Relaxed point defects in LuCo2Si2 (I4/mmm)

Each is one defect in a periodic cell, named by the atoms that it adds and removes. Nearby atoms may have rearranged, and its site needn't be the most stable one. Unless it was free, the lattice is the bulk crystal's, which may come from another functional.

One Lu vacancy (Co24Lu11Si24), relaxed in r2SCAN:
59
Lattice="0 0 9.6172 -7.602 7.602 0 -1.9005 -9.5025 -4.8086" pbc="T T T"
Co -1.901 -7.598 -2.375
Co -3.801 -5.708 -2.412
Co -5.708 -3.801 -2.412
Co -1.9 -3.792 -2.396
Co -7.598 -1.901 -2.375
Co -3.792 -1.9 -2.396
Si -1.9 -5.696 -1.221
Si -5.696 -1.9 -1.221
Si -1.861 -1.861 -1.217
Si -5.702 1.9 -1.225
Lu -3.785 -3.785 0
Lu -7.591 0.011 0
Lu -3.794 0.001 0
Lu -7.601 3.808 0
Lu -3.801 3.801 0
Si -1.9 -5.696 1.221
Si -5.696 -1.9 1.221
Si -1.861 -1.861 1.217
Si -5.702 1.9 1.225
Si -1.864 1.864 1.217
Si -5.738 5.738 1.217
Co -1.901 -7.598 2.375
Co -3.801 -5.708 2.412
Co -5.708 -3.801 2.412
Co -1.9 -3.792 2.396
Co -7.598 -1.901 2.375
Co -3.792 -1.9 2.396
Co -5.71 0 2.412
Co -1.904 0.001 2.434
Co -7.602 1.892 2.412
Co -3.794 1.901 2.397
Co -5.701 3.808 2.397
Co -7.601 5.698 2.434
Si -3.8 -3.8 3.584
Si -7.642 -0.04 3.592
Si -3.807 0 3.588
Si 0 0 3.597
Si -7.602 3.795 3.588
Si -3.801 3.801 3.583
Lu -1.901 -5.709 4.809
Lu -5.709 -1.901 4.809
Lu -1.911 -1.911 4.809
Lu -5.718 1.884 4.809
Lu -1.911 1.911 4.809
Lu -5.691 5.691 4.809
Si -3.8 -3.8 6.033
Si -7.642 -0.04 6.025
Si -3.807 0 6.03
Si 0 0 6.02
Si -7.602 3.795 6.03
Si -3.801 3.801 6.034
Co -5.71 0 7.205
Co -1.904 0.001 7.183
Co -7.602 1.892 7.205
Co -3.794 1.901 7.221
Co -5.701 3.808 7.221
Co -7.601 5.698 7.183
Si -1.864 1.864 8.401
Si -5.738 5.738 8.401

One Co vacancy (Co23Lu12Si24), relaxed in r2SCAN:
59
Lattice="0 0 9.6172 -7.602 7.602 0 -1.9005 -9.5025 -4.8086" pbc="T T T"
Lu -5.684 -5.714 -4.788
Si -3.664 -7.608 -3.439
Co -3.837 -5.665 -2.404
Co -5.701 -3.801 -2.404
Co -1.897 -3.815 -2.404
Co -7.566 -1.937 -2.404
Co -5.716 0.004 -2.404
Si -1.906 -9.366 -1.369
Si -1.895 -5.838 -1.369
Si -5.69 -1.902 -1.214
Si -1.894 -1.9 -1.23
Si -5.686 1.912 -1.214
Lu -7.614 -3.784 -0.021
Lu -3.789 -3.818 -0.021
Lu -7.594 0 -0.015
Lu -3.793 0.011 0.019
Lu -7.613 3.793 -0.019
Lu -7.602 7.594 0.015
Si -1.902 -9.482 1.181
Si -5.693 -5.702 1.224
Si -1.899 -5.722 1.181
Si -5.71 -1.9 1.224
Si -1.912 -1.916 1.214
Si -5.702 1.894 1.23
Si -5.7 5.69 1.214
Co -1.9 -7.602 2.404
Co -3.787 -5.716 2.404
Co -5.701 -3.801 2.404
Co -1.902 -3.816 2.39
Co -7.616 -1.886 2.404
Co -3.82 -1.92 2.404
Co -5.717 -0.002 2.419
Co -1.948 -0.047 2.404
Co -7.614 1.888 2.404
Co -3.787 1.897 2.404
Co -5.705 3.798 2.404
Co -7.606 5.716 2.404
Si -3.781 -7.604 3.628
Si -7.603 -3.793 3.585
Si -3.8 -3.809 3.585
Si -7.622 0.002 3.628
Si -3.817 -0.012 3.595
Si -7.608 3.801 3.578
Si -3.812 3.802 3.594
Lu -1.901 -5.694 4.824
Lu -5.719 -1.888 4.83
Lu -1.889 -1.892 4.789
Lu -5.71 1.889 4.828
Lu -1.908 1.901 4.793
Si -3.802 -3.79 6.023
Si -3.801 0.006 6.039
Si -7.59 3.817 6.022
Si -7.739 0.006 6.178
Co -3.798 -1.897 7.213
Co -1.888 0.012 7.213
Co -7.555 1.948 7.213
Co -3.786 1.902 7.227
Co -5.682 3.82 7.213
Co -7.6 5.717 7.199

One Si vacancy (Co24Lu12Si23), relaxed in r2SCAN:
59
Lattice="0 0 9.6172 -7.602 7.602 0 -1.9005 -9.5025 -4.8086" pbc="T T T"
Co -1.901 -7.659 -2.383
Co -3.809 -5.703 -2.402
Co -5.703 -3.809 -2.402
Co -7.659 -1.901 -2.383
Si -1.896 -5.731 -1.246
Si -5.731 -1.896 -1.246
Si -1.899 -1.899 -1.207
Si -5.693 1.909 -1.215
Lu -3.8 -3.8 -0.005
Lu -7.621 -0.019 -0.029
Lu -3.792 0 0.027
Lu 0 0 0.001
Lu -7.602 3.81 0.027
Lu -3.801 3.801 0.016
Si -1.904 -5.706 1.216
Si -5.706 -1.904 1.216
Si -5.703 1.899 1.228
Si -1.887 1.887 1.249
Si -5.715 5.715 1.249
Si -1.892 -1.892 1.256
Co -1.899 -7.607 2.404
Co -3.802 -5.711 2.403
Co -5.711 -3.802 2.403
Co -1.917 -3.81 2.407
Co -7.607 -1.899 2.404
Co -3.81 -1.917 2.407
Co -5.704 -0.005 2.404
Co -1.843 0 2.425
Co -7.607 1.898 2.404
Co -3.8 1.908 2.407
Co -5.694 3.802 2.407
Co -7.602 5.759 2.425
Si -3.809 -3.809 3.593
Si -7.604 -0.002 3.601
Si -3.772 -0.005 3.562
Si -7.607 3.83 3.562
Si -3.801 3.801 3.598
Lu -1.901 -5.71 4.836
Lu -5.71 -1.901 4.836
Lu -1.881 -1.881 4.78
Lu -5.702 1.9 4.804
Lu -1.878 1.878 4.782
Lu -5.724 5.724 4.782
Si -3.799 -3.799 6.037
Si -3.797 0.003 6.025
Si 0 0 6.012
Si -7.599 3.805 6.025
Si -3.801 3.801 6.029
Si -7.611 -0.009 6.065
Co -1.895 -3.798 7.213
Co -3.798 -1.895 7.213
Co -5.692 0.016 7.215
Co -1.896 -0.001 7.213
Co -7.586 1.91 7.215
Co -3.792 1.901 7.212
Co -5.701 3.81 7.212
Co -7.603 5.706 7.213
Si -1.897 1.897 8.407
Si -5.705 5.705 8.407
